Relaxed surfaces of KSc18B30Sb6 (P-31m)

Miller indices refer to the conventional cell with roughly a = 5.5 Å, c = 28.4 Å. A slab's termination, or an adsorbate's site, needn't be the most stable one. Unless it was free, the lattice is the bulk crystal's, which may come from another functional.

A (10-12) slab (150 B, 5 K, 30 Sb and 90 Sc atoms), relaxed in r2SCAN with the first 61 atoms held:
275
Lattice="5.499 0 0 0 30.0524 0 0 0 37.9744" pbc="T T F"
B 1.833 0.641 16.591
B 3.666 0.656 16.596
B 0.917 15.827 16.644
B 4.582 15.812 16.639
Sc 0 21.343 16.814
Sb 3.677 11.383 16.854
B 0.917 26.847 16.979
B 4.583 26.848 16.979
Sc 0 2.222 17.119
Sc 2.75 17.516 17.209
B 1.833 23.009 17.37
B 3.666 23.009 17.37
Sc 2.75 28.502 17.532
Sc 0 13.743 17.621
B 0.916 19.17 17.761
B 4.583 19.171 17.761
Sb 1.856 4.576 17.905
Sc 0 24.674 17.927
B 4.583 0.138 18.096
B 0.916 0.153 18.101
B 1.833 15.309 18.145
B 3.666 15.324 18.15
Sb 0.928 10.893 18.322
Sc 2.75 20.84 18.319
B 1.833 26.345 18.485
B 3.666 26.344 18.485
Sc 2.75 1.719 18.625
Sc 0 17.013 18.714
K 0 7.48 18.876
B 0.916 22.506 18.876
B 4.583 22.505 18.876
Sc 0 27.999 19.038
Sc 2.75 13.24 19.127
B 1.833 18.667 19.267
B 3.666 18.667 19.267
Sb 4.571 4.067 19.43
Sc 2.75 24.171 19.432
B 1.833 29.687 19.602
B 3.666 29.703 19.607
B 0.916 14.821 19.655
B 4.583 14.806 19.65
Sb 3.643 10.383 19.846
Sc 0 20.337 19.825
B 0.916 25.841 19.99
B 4.583 25.842 19.991
Sc 0 1.216 20.13
Sc 2.75 16.51 20.22
B 1.833 22.002 20.381
B 3.666 22.003 20.381
Sc 2.75 27.495 20.543
Sc 0 12.738 20.633
B 0.917 18.164 20.772
B 4.583 18.164 20.772
Sb 1.822 3.576 20.898
Sc 0 23.668 20.938
B 0.917 29.2 21.113
B 4.583 29.184 21.108
B 1.833 14.303 21.156
B 3.666 14.318 21.161
Sc 2.75 19.834 21.33
Sb 0.928 9.874 21.37
Sb 2.843 5.596 6.52
Sc 5.48 4.453 7.491
Sb 3.691 14.946 7.494
Sc 5.495 24.24 7.916
Sc 2.737 20.619 8.294
B 0.777 29.702 8.268
B 4.727 29.703 8.271
Sc 2.746 1.327 8.433
Sc 5.444 17.264 8.414
B 1.941 25.809 8.576
B 3.552 25.81 8.575
Sb 4.239 6.92 8.727
Sb 0.842 14.366 8.697
Sc 5.497 27.54 8.838
B 0.849 22.209 8.958
B 4.636 22.209 8.956
Sc 2.744 4.374 9.121
B 0.858 3.023 9.152
B 4.638 3.007 9.159
K 0.445 10.791 9.34
B 1.872 18.557 9.28
B 3.589 18.565 9.288
Sc 2.744 23.708 9.358
B 1.851 29.336 9.489
B 3.651 29.335 9.489
Sc 5.487 20.077 9.748
Sc 2.723 16.408 9.94
B 0.897 25.447 9.915
B 4.596 25.448 9.915
Sc 0.005 0.954 10.082
Sb 3.683 13.572 10.292
B 1.814 21.666 10.348
B 3.67 21.664 10.346
Sc 2.748 27.157 10.426
B 1.831 2.559 10.537
B 3.674 2.573 10.543
B 0.906 17.911 10.628
B 4.566 17.888 10.624
Sc 5.496 4.347 10.922
Sc 5.494 23.344 10.914
B 0.907 28.81 10.987
B 4.592 28.811 10.987
Sb 2.427 6.56 11.056
Sc 2.739 19.566 11.296
B 1.845 24.984 11.431
B 3.649 24.983 11.431
Sc 2.749 0.43 11.514
Sc 0.002 15.773 11.478
B 0.903 21.16 11.84
B 4.583 21.161 11.84
Sc 5.498 26.671 11.927
B 0.927 2.175 12.07
B 4.581 2.159 12.067
B 1.823 17.308 12.103
B 3.662 17.326 12.111
Sb 0.912 12.93 12.22
Sc 2.745 22.838 12.369
Sc 2.765 3.755 12.485
B 1.831 28.326 12.477
B 3.669 28.327 12.476
Sc 5.492 19.007 12.731
B 0.917 24.507 12.914
B 4.577 24.507 12.914
Sc 2.747 15.232 13.016
Sc 0.001 30.014 13.025
Sb 4.63 6.165 13.15
B 1.823 20.665 13.313
B 3.666 20.665 13.313
Sc 2.748 26.186 13.443
B 1.841 1.667 13.576
B 3.663 1.683 13.583
Sb 3.657 12.447 13.602
B 0.909 16.808 13.605
B 4.582 16.79 13.596
Sc 5.496 22.344 13.861
Sc 0.008 3.284 14.041
K 2.641 9.023 14.047
B 0.913 27.852 13.989
B 4.586 27.853 13.989
Sc 2.745 18.494 14.212
B 1.833 24.013 14.405
B 3.663 24.013 14.405
Sc 2.752 29.518 14.523
Sc 5.489 14.73 14.579
Sb 1.933 5.606 14.695
B 0.914 20.16 14.79
B 4.578 20.16 14.79
Sc 5.498 25.682 14.944
B 0.917 1.185 15.082
B 4.584 1.164 15.076
B 1.832 16.29 15.111
B 3.66 16.305 15.116
Sb 0.884 11.902 15.235
Sc 2.748 21.837 15.342
B 1.832 27.353 15.483
B 3.666 27.353 15.483
Sc 2.75 2.752 15.608
Sc 5.498 18 15.703
B 0.917 23.512 15.887
B 4.58 23.512 15.887
Sc 5.498 29.014 16.025
Sc 2.753 14.229 16.099
Sb 4.657 5.128 16.267
B 1.831 19.662 16.272
B 3.665 19.662 16.272
Sc 2.749 25.181 16.439
B 1.832 25.354 21.482
B 3.667 25.354 21.482
Sc 2.747 0.729 21.649
Sc 0 15.995 21.728
B 0.918 21.498 21.865
B 4.582 21.5 21.865
Sc 2.753 12.205 22.147
Sc 0 27.01 22.054
B 1.833 17.653 22.27
B 3.667 17.651 22.27
Sc 2.751 23.18 22.417
Sb 4.597 3.057 22.535
B 1.839 28.707 22.641
B 3.666 28.721 22.646
B 0.917 13.79 22.681
B 4.583 13.774 22.676
Sc 0.001 19.324 22.809
Sb 3.636 9.352 22.961
B 0.921 24.859 22.974
B 4.581 24.858 22.975
Sc 0.01 0.23 23.171
Sc 2.75 15.487 23.229
B 1.835 21 23.348
B 3.666 21.002 23.348
K 2.665 5.963 23.463
Sc 2.752 26.524 23.553
Sc 0 11.697 23.67
B 0.913 17.149 23.76
B 4.587 17.151 23.76
Sc 0.001 22.677 23.897
Sb 1.836 2.529 24.077
B 1.844 13.256 24.177
B 3.654 13.272 24.184
B 0.915 28.227 24.166
B 4.588 28.208 24.155
Sc 2.751 18.819 24.307
B 1.839 24.357 24.452
B 3.666 24.355 24.451
Sb 0.79 8.825 24.569
Sc 0.002 14.983 24.739
Sc 2.749 29.788 24.728
B 0.922 20.5 24.834
B 4.58 20.498 24.834
Sc 0.006 26.019 25.049
Sc 2.743 11.145 25.235
B 1.832 16.662 25.273
B 3.668 16.663 25.272
Sc 2.752 22.173 25.38
Sb 4.599 2.084 25.488
B 4.573 12.746 25.695
B 0.924 12.771 25.699
B 1.837 27.695 25.668
B 3.668 27.716 25.677
Sc 0 18.327 25.819
B 0.925 23.851 25.915
B 4.58 23.854 25.916
Sb 3.802 8.248 26.136
Sc 2.748 14.485 26.251
B 1.849 20.02 26.313
B 3.654 20.019 26.313
Sc 5.493 29.273 26.269
Sc 2.753 25.49 26.542
Sc 5.497 10.697 26.784
B 0.906 16.192 26.757
B 4.595 16.191 26.757
Sc 0.004 21.659 26.818
B 4.599 27.141 27.148
B 0.917 27.158 27.149
B 1.841 12.291 27.221
B 3.652 12.309 27.223
Sc 2.751 17.844 27.311
Sb 1.851 1.482 27.35
B 1.831 23.341 27.411
B 3.675 23.344 27.412
Sc 5.495 13.946 27.68
B 0.904 19.554 27.827
B 4.599 19.555 27.827
Sc 2.769 28.675 27.804
Sc 0.005 24.895 27.954
B 1.848 15.675 28.241
B 3.651 15.671 28.242
K 3.819 4.717 28.374
Sb 0.323 8.01 28.416
Sc 2.79 9.901 28.391
Sc 2.752 21.288 28.383
B 1.873 26.522 28.637
B 3.65 26.533 28.637
B 4.587 11.829 28.697
B 0.897 11.864 28.698
B 0.866 22.759 28.777
B 4.641 22.757 28.775
Sb 4.607 0.933 28.906
Sc 0.004 17.473 28.904
B 1.948 19.185 29.163
B 3.556 19.185 29.163
Sc 2.754 13.688 29.335
Sc 0.057 28.189 29.336
B 0.771 15.308 29.448
B 4.732 15.313 29.446
Sc 2.755 24.338 29.551
Sc 0.002 20.769 29.831
B 0.789 26.07 29.829
B 4.735 26.095 29.831
B 1.971 11.522 29.909
B 3.514 11.514 29.956
Sb 1.905 0.332 30.144
Sc 5.472 10.335 30.342
Sb 3.894 7.922 30.45

A (10-11) slab (90 B, 3 K, 18 Sb and 54 Sc atoms), relaxed in r2SCAN with the first 64 atoms held:
165
Lattice="5.499 0 0 2.7495 28.8982 0 0 0 29.4774" pbc="T T F"
Sc 2.75 22.663 12.015
Sc 2.75 4.404 12.184
B 4.583 24.383 12.303
B 6.416 24.383 12.303
B 0.917 6.176 12.48
B 4.583 6.161 12.477
Sb 3.677 16.556 12.585
Sc 2.75 26.12 12.593
Sc 2.75 7.804 12.752
B 4.583 27.852 12.882
B 6.416 27.852 12.883
Sc 5.499 19.001 13.013
Sc 5.499 0.686 13.172
Sb 4.605 10.252 13.161
B 3.666 20.645 13.288
B 7.332 20.629 13.285
B 1.833 2.423 13.462
B 3.666 2.422 13.462
Sc 5.499 22.401 13.581
Sc 5.499 4.143 13.749
K 2.75 13.272 13.665
B 3.666 24.121 13.869
B 7.332 24.122 13.869
B 1.833 5.899 14.043
B 3.666 5.915 14.046
Sb 6.393 16.292 14.17
Sc 5.499 25.858 14.159
Sc 5.499 7.543 14.318
B 3.666 27.59 14.448
B 7.332 27.59 14.448
Sc 2.75 18.74 14.579
Sc 2.75 0.424 14.738
Sb 1.822 9.987 14.746
B 4.582 20.367 14.851
B 6.416 20.383 14.854
B 0.917 2.16 15.028
B 4.583 2.161 15.028
Sc 2.75 22.14 15.147
Sc 2.75 3.881 15.315
B 4.583 23.86 15.434
B 6.415 23.859 15.434
B 4.583 5.637 15.609
B 0.916 5.653 15.611
Sc 2.75 25.597 15.725
Sb 3.677 16.027 15.755
Sc 2.75 7.281 15.883
B 4.583 27.328 16.014
B 6.416 27.329 16.014
Sc 5.499 18.478 16.145
Sc 5.499 0.162 16.303
Sb 4.571 9.732 16.273
B 3.666 20.122 16.419
B 7.332 20.106 16.417
B 1.833 1.9 16.594
B 3.666 1.899 16.593
Sc 5.499 21.878 16.713
Sc 5.499 3.619 16.881
B 3.666 23.598 17
B 7.332 23.599 17
B 1.833 5.376 17.174
B 3.666 5.392 17.177
Sb 6.427 15.772 17.282
Sc 5.499 25.335 17.29
Sc 5.499 7.019 17.449
Sb 6.511 17.614 7.707
Sc 5.551 8.182 7.771
Sb 1.731 10.815 8.046
Sc 5.499 26.847 7.989
B 1.983 6.871 8.08
B 3.538 6.876 8.082
Sc 2.698 20.122 8.13
Sc 2.749 1.405 8.444
B 3.563 28.512 8.395
B 7.436 28.511 8.396
K 5.627 14.109 8.692
B 4.659 21.504 8.749
B 6.315 21.506 8.753
Sc 2.753 23.319 8.815
B 0.809 3.121 9.001
B 4.694 3.124 9.003
Sc 2.751 4.813 8.975
Sb 3.623 17.321 9.005
B 4.644 25.007 9.329
B 6.352 25.005 9.33
B 0.905 6.688 9.395
B 4.611 6.663 9.381
Sb 4.648 10.681 9.411
Sc 2.749 26.537 9.489
Sc 2.758 8.446 9.579
Sc 5.479 19.547 9.794
B 4.6 28.343 9.784
B 6.398 28.341 9.784
Sc 5.499 1.148 10.091
B 3.641 21.231 10.156
B 7.341 21.209 10.162
B 1.853 2.9 10.353
B 3.649 2.901 10.353
Sc 5.493 22.983 10.466
Sc 5.502 4.692 10.641
Sb 6.508 16.853 10.777
B 3.668 24.635 10.766
B 7.328 24.634 10.766
B 1.839 6.405 10.92
B 3.662 6.428 10.919
Sc 5.488 8.097 11.149
Sb 1.664 10.706 11.144
Sc 5.498 26.404 11.102
Sc 2.761 19.269 11.402
B 3.656 28.099 11.355
B 7.342 28.1 11.354
Sc 2.75 0.937 11.614
B 4.585 20.898 11.722
B 6.414 20.921 11.727
B 0.91 2.663 11.924
B 4.59 2.663 11.924
B 3.659 27.083 17.549
B 7.341 27.083 17.549
Sc 2.756 18.188 17.742
Sc 5.5 28.799 17.858
B 4.576 19.824 17.965
B 6.418 19.847 17.966
B 0.912 1.636 18.115
B 4.592 1.636 18.116
Sb 1.792 9.401 18.312
Sc 2.746 21.621 18.277
Sc 2.755 3.328 18.378
B 4.592 23.348 18.542
B 6.404 23.347 18.542
B 0.929 5.107 18.724
B 4.587 5.084 18.723
Sc 2.749 25.051 18.831
K 5.3 12.432 18.895
Sc 2.773 6.684 19.12
B 4.602 26.833 19.121
B 6.398 26.833 19.122
Sc 5.482 17.908 19.328
Sb 3.559 15.618 19.379
Sc 2.752 28.588 19.383
B 7.337 19.618 19.542
B 3.637 19.636 19.553
B 1.858 1.38 19.691
B 3.65 1.378 19.69
Sc 5.492 21.325 19.748
Sb 4.632 8.938 19.921
Sc 5.507 3.139 19.971
B 3.647 23.058 20.105
B 7.348 23.054 20.105
B 1.906 4.692 20.161
B 3.621 4.701 20.167
Sc 5.5 24.912 20.483
B 3.553 26.616 20.472
B 7.448 26.616 20.472
Sb 6.486 15.428 20.702
Sc 5.547 6.142 20.767
B 4.649 19.416 20.964
B 6.313 19.422 20.961
Sc 5.501 28.313 21.03
B 0.823 1.201 21.084
B 4.685 1.202 21.082
Sc 2.688 17.917 21.136
Sb 1.787 8.607 21.23
Sc 2.757 21.17 21.44
B 4.723 22.866 21.359
B 6.271 22.861 21.359
Sc 2.759 2.838 21.493

A (10-11) slab (150 B, 5 K, 30 Sb and 90 Sc atoms), relaxed in r2SCAN with the first 64 atoms held:
275
Lattice="5.499 0 0 2.7495 28.8982 0 0 0 38.8718" pbc="T T F"
Sc 5.499 21.878 16.713
Sc 5.499 3.619 16.881
B 3.666 23.598 17
B 7.332 23.599 17
B 1.833 5.376 17.174
B 3.666 5.392 17.177
Sb 6.427 15.772 17.282
Sc 5.499 25.335 17.29
Sc 5.499 7.019 17.449
B 3.666 27.067 17.58
B 7.332 27.067 17.58
Sc 2.75 18.216 17.71
Sb 1.856 9.467 17.858
Sc 5.499 28.799 17.869
B 4.583 19.844 17.982
B 6.416 19.86 17.985
B 0.917 1.637 18.159
B 4.583 1.638 18.159
Sc 2.75 21.616 18.278
Sc 2.75 3.358 18.447
K 5.499 12.487 18.363
B 4.583 23.337 18.566
B 6.416 23.336 18.566
B 0.916 5.13 18.743
B 4.583 5.114 18.74
Sb 3.643 15.507 18.867
Sc 2.75 25.073 18.856
Sc 2.75 6.758 19.015
B 4.583 26.805 19.145
B 6.416 26.806 19.145
Sc 5.499 17.955 19.276
Sb 4.571 9.203 19.443
Sc 2.75 28.538 19.435
B 7.332 19.583 19.548
B 3.666 19.598 19.551
B 1.833 1.376 19.725
B 3.666 1.376 19.725
Sc 5.499 21.355 19.844
Sc 5.499 3.096 20.012
B 3.666 23.075 20.132
B 7.332 23.075 20.132
B 1.833 4.853 20.306
B 3.666 4.868 20.309
Sc 5.499 24.812 20.422
Sb 6.427 15.242 20.452
Sc 5.499 6.497 20.581
B 3.666 26.544 20.711
B 7.332 26.544 20.711
Sc 2.75 17.693 20.842
Sb 1.822 8.947 20.97
Sc 5.499 28.276 21.001
B 4.583 19.321 21.114
B 6.416 19.337 21.116
B 0.916 1.114 21.291
B 4.583 1.115 21.291
Sc 2.75 21.093 21.41
Sc 2.75 2.834 21.578
B 4.583 22.814 21.697
B 6.416 22.813 21.697
B 0.917 4.607 21.874
B 4.583 4.591 21.872
Sb 3.677 14.987 21.979
Sc 2.75 24.55 21.987
Sc 2.75 6.234 22.146
Sb 1.592 10.281 7.015
Sc 5.524 7.904 7.491
Sb 6.474 17.7 7.566
B 1.983 6.813 8.048
Sc 5.496 26.841 8.042
B 3.527 6.814 8.096
Sc 2.688 20.199 8.079
B 3.562 28.496 8.45
Sc 2.746 1.378 8.482
B 7.431 28.494 8.451
K 1.922 13.638 8.665
B 4.654 21.565 8.741
B 6.31 21.566 8.743
Sc 2.746 23.363 8.842
Sb 3.591 17.385 8.88
B 0.804 3.09 9.022
B 4.689 3.095 9.021
Sc 2.741 4.76 8.974
Sb 5.164 10.492 9.042
B 4.601 6.626 9.343
B 0.907 6.662 9.339
Sc 2.706 8.629 9.358
B 4.639 25.018 9.396
B 6.348 25.014 9.397
Sc 2.746 26.541 9.562
Sc 5.474 19.58 9.732
B 4.597 28.331 9.843
B 6.395 28.329 9.842
Sc 5.495 1.133 10.138
B 7.337 21.242 10.141
B 3.635 21.264 10.137
B 1.849 2.89 10.382
B 3.645 2.888 10.381
Sb 6.473 16.853 10.544
Sc 5.488 22.993 10.504
Sc 5.502 4.68 10.642
B 3.666 24.64 10.828
B 7.321 24.638 10.827
B 1.843 6.412 10.867
B 3.658 6.429 10.867
Sc 5.499 8.075 11.061
Sc 5.495 26.399 11.17
Sb 1.689 10.596 11.337
Sc 2.754 19.271 11.338
B 3.656 28.091 11.418
B 7.337 28.092 11.418
Sc 2.747 0.932 11.657
B 4.576 20.901 11.695
B 6.413 20.922 11.7
B 0.908 2.662 11.954
B 4.586 2.661 11.953
Sc 2.744 22.66 12.033
Sc 2.749 4.426 12.172
B 0.921 6.205 12.442
B 4.575 6.182 12.441
B 4.576 24.361 12.381
B 6.414 24.361 12.381
Sb 3.674 16.575 12.497
Sc 2.752 7.861 12.652
Sc 2.746 26.106 12.662
Sb 4.678 10.269 12.949
Sc 5.5 18.982 12.907
B 4.578 27.844 12.957
B 6.416 27.844 12.957
Sc 5.498 0.693 13.219
B 3.658 20.627 13.263
B 7.334 20.609 13.256
B 1.836 2.433 13.497
B 3.659 2.434 13.495
K 2.759 13.259 13.608
Sc 5.495 22.375 13.591
Sc 5.495 4.167 13.746
B 3.662 24.104 13.915
B 7.33 24.104 13.915
B 1.841 5.933 14.021
B 3.654 5.95 14.025
Sb 6.385 16.32 13.955
Sc 5.497 25.851 14.205
Sc 5.495 7.569 14.284
Sc 2.739 18.725 14.537
B 3.661 27.59 14.497
B 7.333 27.59 14.497
Sb 1.853 9.993 14.619
Sc 2.748 0.433 14.772
B 4.585 20.344 14.826
B 6.407 20.361 14.828
B 0.915 2.172 15.049
B 4.582 2.174 15.049
Sc 2.748 22.115 15.154
Sc 2.749 3.9 15.317
B 4.581 23.846 15.454
B 6.414 23.845 15.454
B 0.914 5.679 15.595
B 4.582 5.661 15.593
Sb 3.676 16.03 15.625
Sc 2.748 25.584 15.746
Sc 2.744 7.307 15.864
B 4.58 27.329 16.039
B 6.416 27.33 16.039
Sc 5.504 18.456 16.126
Sc 5.498 0.17 16.325
Sb 4.548 9.754 16.258
B 3.668 20.106 16.402
B 7.331 20.088 16.401
B 1.833 1.912 16.604
B 3.665 1.91 16.604
B 4.582 26.28 22.259
B 6.418 26.281 22.259
Sc 5.507 17.408 22.417
Sc 2.751 28.022 22.547
Sb 4.608 8.685 22.667
B 1.832 19.04 22.684
B 3.668 19.059 22.688
B 1.835 0.863 22.84
B 3.668 0.863 22.84
Sc 5.498 20.813 22.973
Sc 5.501 2.592 23.136
K 2.7 11.676 23.187
B 3.667 22.545 23.251
B 7.33 22.545 23.252
B 1.84 4.354 23.452
B 3.668 4.369 23.453
Sc 5.499 24.288 23.533
Sc 5.509 5.996 23.73
Sb 6.382 14.682 23.768
B 3.666 26.022 23.811
B 7.334 26.022 23.812
Sc 2.741 17.139 23.985
Sc 5.501 27.755 24.093
Sb 1.842 8.4 24.323
B 4.582 18.769 24.258
B 6.409 18.784 24.262
B 0.919 0.601 24.383
B 4.588 0.601 24.383
Sc 2.747 20.552 24.533
Sc 2.755 2.335 24.692
B 4.586 22.282 24.804
B 6.409 22.281 24.803
B 0.92 4.12 25.021
B 4.591 4.102 25.015
Sc 2.749 24.019 25.089
Sb 3.673 14.455 25.198
Sc 2.754 5.754 25.347
B 4.588 25.759 25.356
B 6.413 25.759 25.356
Sc 5.495 16.853 25.611
Sc 2.753 27.493 25.644
Sb 4.586 8.167 25.788
B 1.837 18.504 25.816
B 3.651 18.521 25.816
B 1.838 0.338 25.922
B 3.672 0.337 25.922
Sc 5.494 20.291 26.097
Sc 5.507 2.067 26.24
B 3.667 22.041 26.363
B 7.326 22.04 26.363
B 1.84 3.831 26.566
B 3.675 3.849 26.571
Sc 5.498 23.766 26.652
Sc 5.498 5.468 26.939
B 3.662 25.516 26.896
B 7.339 25.517 26.896
Sb 6.458 14.091 27.085
Sc 2.749 16.599 27.188
Sc 5.503 27.235 27.203
B 4.567 18.249 27.38
B 6.416 18.271 27.381
B 0.919 0.068 27.456
B 4.595 0.068 27.457
Sc 2.761 1.753 27.739
Sc 2.743 20.058 27.663
Sb 1.819 7.833 27.754
B 4.588 21.789 27.909
B 6.402 21.788 27.908
B 0.939 3.526 28.12
B 4.59 3.502 28.119
Sc 2.748 23.493 28.185
K 5.245 10.816 28.508
B 4.603 25.273 28.469
B 6.399 25.272 28.469
Sc 2.778 5.101 28.556
Sc 2.755 27.017 28.719
Sc 5.472 16.367 28.805
Sb 3.535 14.066 28.925
B 1.835 18.076 28.965
B 3.631 18.094 28.976
B 4.61 28.701 29.035
B 6.405 28.699 29.035
Sc 5.487 19.784 29.132
Sc 5.513 1.547 29.324
B 1.914 3.085 29.545
Sb 4.652 7.314 29.45
B 3.643 21.515 29.477
B 7.345 21.511 29.477
B 3.626 3.094 29.552
Sc 5.499 23.365 29.84
B 3.556 25.057 29.821
B 7.447 25.058 29.821
Sc 5.556 4.514 30.197
Sb 6.452 13.919 30.29
B 4.642 17.909 30.395
B 6.31 17.912 30.392
Sc 5.504 26.743 30.383
B 3.578 28.51 30.432
B 7.438 28.512 30.43
Sc 2.683 16.423 30.61
Sb 1.808 6.948 30.73
B 4.72 21.335 30.732
B 6.268 21.328 30.733
Sc 2.751 19.656 30.84
Sc 2.763 1.235 30.862

A (10-11) slab (90 B, 3 K, 18 Sb and 54 Sc atoms), relaxed in r2SCAN with the first 64 atoms held:
165
Lattice="5.499 0 0 2.7495 28.8982 0 0 0 29.4774" pbc="T T F"
Sc 2.75 22.14 12.016
Sc 2.75 3.881 12.184
B 4.583 23.86 12.303
B 6.415 23.859 12.303
B 4.583 5.637 12.477
B 0.916 5.653 12.48
Sb 3.677 16.027 12.624
Sc 2.75 25.597 12.593
Sc 2.75 7.281 12.752
B 4.583 27.328 12.882
B 6.416 27.329 12.883
Sc 5.499 18.478 13.013
Sb 4.571 9.732 13.141
Sc 5.499 0.162 13.172
B 3.666 20.122 13.288
B 7.332 20.106 13.285
B 1.833 1.9 13.462
B 3.666 1.899 13.462
Sc 5.499 21.878 13.581
Sc 5.499 3.619 13.749
B 3.666 23.598 13.869
B 7.332 23.599 13.869
B 1.833 5.376 14.043
B 3.666 5.392 14.046
Sb 6.427 15.772 14.15
Sc 5.499 25.335 14.159
Sc 5.499 7.019 14.317
B 3.666 27.067 14.448
B 7.332 27.067 14.448
Sc 2.75 18.216 14.579
Sb 1.856 9.467 14.727
Sc 5.499 28.799 14.738
B 4.583 19.844 14.851
B 6.416 19.86 14.854
B 0.917 1.637 15.028
B 4.583 1.638 15.028
Sc 2.75 21.616 15.147
K 5.499 12.487 15.231
Sc 2.75 3.358 15.315
B 4.583 23.337 15.434
B 6.416 23.336 15.434
B 0.916 5.13 15.611
B 4.583 5.114 15.609
Sb 3.643 15.507 15.736
Sc 2.75 25.073 15.725
Sc 2.75 6.758 15.883
B 4.583 26.805 16.014
B 6.416 26.806 16.014
Sc 5.499 17.955 16.145
Sb 4.571 9.203 16.312
Sc 2.75 28.538 16.303
B 3.666 19.598 16.419
B 7.332 19.583 16.417
B 1.833 1.376 16.594
B 3.666 1.376 16.593
Sc 5.499 21.355 16.713
Sc 5.499 3.096 16.881
B 3.666 23.075 17
B 7.332 23.075 17
B 1.833 4.853 17.174
B 3.666 4.868 17.177
Sb 6.427 15.242 17.321
Sc 5.499 24.812 17.29
Sc 5.499 6.497 17.449
Sb 6.463 17.086 7.716
Sc 5.562 7.68 7.782
Sc 5.499 26.326 7.989
B 1.99 6.356 8.083
B 3.544 6.357 8.089
Sb 1.739 10.305 8.089
Sc 2.691 19.62 8.12
Sc 2.749 0.884 8.444
B 3.563 27.991 8.395
B 7.436 27.99 8.396
B 4.656 20.995 8.75
B 6.314 20.997 8.751
Sc 2.753 22.805 8.815
B 0.809 2.598 9.001
B 4.695 2.602 9.003
Sc 2.753 4.292 8.976
Sb 3.606 16.854 8.987
B 4.644 24.487 9.33
B 6.352 24.485 9.331
B 4.618 6.14 9.382
B 0.911 6.167 9.396
Sb 4.689 10.145 9.43
Sc 2.749 26.016 9.49
Sc 2.767 7.925 9.592
Sc 5.481 19.038 9.792
B 4.6 27.821 9.784
B 6.398 27.82 9.784
K 3.007 13.379 9.873
Sc 5.499 0.626 10.091
B 3.64 20.718 10.156
B 7.339 20.696 10.161
B 1.854 2.378 10.353
B 3.649 2.378 10.353
Sc 5.493 22.464 10.469
Sc 5.504 4.168 10.642
Sb 6.454 16.324 10.69
B 3.668 24.115 10.767
B 7.327 24.113 10.767
B 1.843 5.88 10.92
B 3.666 5.903 10.92
Sc 5.498 25.883 11.103
Sc 5.495 7.566 11.156
Sb 1.686 10.149 11.243
Sc 2.758 18.746 11.397
B 3.656 27.577 11.355
B 7.342 27.578 11.354
Sc 2.75 0.414 11.614
B 4.583 20.377 11.721
B 6.414 20.4 11.727
B 0.91 2.14 11.924
B 4.59 2.139 11.924
B 3.659 26.56 17.549
B 7.341 26.561 17.55
Sc 2.761 17.661 17.739
Sc 5.5 28.277 17.859
B 4.577 19.298 17.964
B 6.42 19.322 17.965
B 0.912 1.115 18.116
B 4.592 1.115 18.117
Sb 1.736 8.882 18.219
Sc 2.748 21.096 18.276
Sc 2.755 2.81 18.38
B 4.592 22.823 18.542
B 6.405 22.823 18.542
B 0.929 4.594 18.724
B 4.586 4.57 18.723
Sc 2.749 24.527 18.832
Sc 2.774 6.172 19.116
B 4.602 26.311 19.121
B 6.398 26.311 19.122
Sc 5.486 17.384 19.328
Sb 3.585 15.08 19.365
Sc 2.752 28.067 19.384
B 1.84 19.089 19.539
B 3.64 19.108 19.551
B 1.858 0.859 19.691
B 3.649 0.858 19.69
Sc 5.493 20.798 19.749
Sb 4.622 8.443 19.903
Sc 5.507 2.623 19.973
B 3.647 22.533 20.105
B 7.349 22.528 20.105
B 1.906 4.181 20.162
B 3.62 4.189 20.169
K 2.729 11.644 20.241
Sc 5.5 24.388 20.483
B 3.553 26.094 20.473
B 7.448 26.094 20.472
Sb 6.459 14.885 20.67
Sc 5.546 5.631 20.76
B 4.65 18.888 20.967
B 6.316 18.893 20.962
Sc 5.501 27.792 21.029
B 0.823 0.683 21.084
B 4.685 0.685 21.082
Sc 2.692 17.394 21.128
Sb 1.753 8.112 21.214
Sc 2.759 20.643 21.439
B 4.724 22.341 21.359
B 6.271 22.336 21.359
Sc 2.758 2.32 21.492
